Relaxed structures: Fe5CoSi2

In Fe5CoSi2, every Co atom was replaced by Mn, Ni or Ir. Each began in the structure of Fe5CoSi2, and the atoms and the lattice relaxed within its symmetry.

Fe5CoSi2 (P-4m2), spin-polarized, relaxed in PBEsol (VASP):
{"group": "P-4m2", "cell": {"a": 3.907, "c": 5.527}, "sites": [["Co", "1d", 0, 0, 0.5], ["Fe", "1a", 0, 0, 0], ["Fe", "1b", 0.5, 0.5, 0], ["Fe", "1c", 0.5, 0.5, 0.5], ["Fe", "2g", 0, 0.5, 0.2472], ["Si", "2g", 0, 0.5, 0.7483]]}

Fe5CoSi2 (P-4m2), spin-polarized, relaxed in SOGGA11 (VASP):
{"group": "P-4m2", "cell": {"a": 4.012, "c": 5.677}, "sites": [["Co", "1d", 0, 0, 0.5], ["Fe", "1a", 0, 0, 0], ["Fe", "1b", 0.5, 0.5, 0], ["Fe", "1c", 0.5, 0.5, 0.5], ["Fe", "2g", 0, 0.5, 0.247], ["Si", "2g", 0, 0.5, 0.7479]]}

Fe5CoSi2 (P-4m2), spin-polarized, relaxed in AM05 (Quantum ESPRESSO):
{"group": "P-4m2", "cell": {"a": 3.9, "c": 5.515}, "sites": [["Co", "1d", 0, 0, 0.5], ["Fe", "1a", 0, 0, 0], ["Fe", "1b", 0.5, 0.5, 0], ["Fe", "1c", 0.5, 0.5, 0.5], ["Fe", "2g", 0, 0.5, 0.2476], ["Si", "2g", 0, 0.5, 0.7487]]}

Fe5MnSi2 (P-4m2), spin-polarized, relaxed in AM05 (Quantum ESPRESSO):
{"group": "P-4m2", "cell": {"a": 3.9, "c": 5.508}, "sites": [["Fe", "1a", 0, 0, 0], ["Fe", "1b", 0.5, 0.5, 0], ["Fe", "1c", 0.5, 0.5, 0.5], ["Fe", "2g", 0, 0.5, 0.2499], ["Mn", "1d", 0, 0, 0.5], ["Si", "2g", 0, 0.5, 0.7526]]}

Fe5MnSi2 (P-4m2), spin-polarized, relaxed in r2SCAN (VASP) (doubtful):
{"group": "P-4m2", "cell": {"a": 3.867, "c": 6.148}, "sites": [["Fe", "1a", 0, 0, 0], ["Fe", "1b", 0.5, 0.5, 0], ["Fe", "1c", 0.5, 0.5, 0.5], ["Fe", "2g", 0, 0.5, 0.2366], ["Mn", "1d", 0, 0, 0.5], ["Si", "2g", 0, 0.5, 0.759]]}

Fe5NiSi2 (P-4m2), spin-polarized, relaxed in AM05 (Quantum ESPRESSO):
{"group": "P-4m2", "cell": {"a": 3.91, "c": 5.545}, "sites": [["Fe", "1a", 0, 0, 0], ["Fe", "1b", 0.5, 0.5, 0], ["Fe", "1c", 0.5, 0.5, 0.5], ["Fe", "2g", 0, 0.5, 0.2427], ["Ni", "1d", 0, 0, 0.5], ["Si", "2g", 0, 0.5, 0.7489]]}

Fe5NiSi2 (P-4m2), spin-polarized, relaxed in r2SCAN (VASP):
{"group": "P-4m2", "cell": {"a": 3.983, "c": 5.586}, "sites": [["Fe", "1a", 0, 0, 0], ["Fe", "1b", 0.5, 0.5, 0], ["Fe", "1c", 0.5, 0.5, 0.5], ["Fe", "2g", 0, 0.5, 0.2435], ["Ni", "1d", 0, 0, 0.5], ["Si", "2g", 0, 0.5, 0.7457]]}

Fe5IrSi2 (P-4m2), spin-polarized, relaxed in SOGGA11 (VASP):
{"group": "P-4m2", "cell": {"a": 4.085, "c": 5.771}, "sites": [["Fe", "1a", 0, 0, 0], ["Fe", "1b", 0.5, 0.5, 0], ["Fe", "1c", 0.5, 0.5, 0.5], ["Fe", "2g", 0, 0.5, 0.2306], ["Ir", "1d", 0, 0, 0.5], ["Si", "2g", 0, 0.5, 0.7505]]}

Fe5IrSi2 (P-4m2), spin-polarized, relaxed in AM05 (Quantum ESPRESSO):
{"group": "P-4m2", "cell": {"a": 3.979, "c": 5.641}, "sites": [["Fe", "1a", 0, 0, 0], ["Fe", "1b", 0.5, 0.5, 0], ["Fe", "1c", 0.5, 0.5, 0.5], ["Fe", "2g", 0, 0.5, 0.2307], ["Ir", "1d", 0, 0, 0.5], ["Si", "2g", 0, 0.5, 0.7574]]}

Fe5IrSi2 (P-4m2), spin-polarized, relaxed in r2SCAN (VASP) (doubtful):
{"group": "P-4m2", "cell": {"a": 4.057, "c": 5.682}, "sites": [["Fe", "1a", 0, 0, 0], ["Fe", "1b", 0.5, 0.5, 0], ["Fe", "1c", 0.5, 0.5, 0.5], ["Fe", "2g", 0, 0.5, 0.2324], ["Ir", "1d", 0, 0, 0.5], ["Si", "2g", 0, 0.5, 0.7554]]}
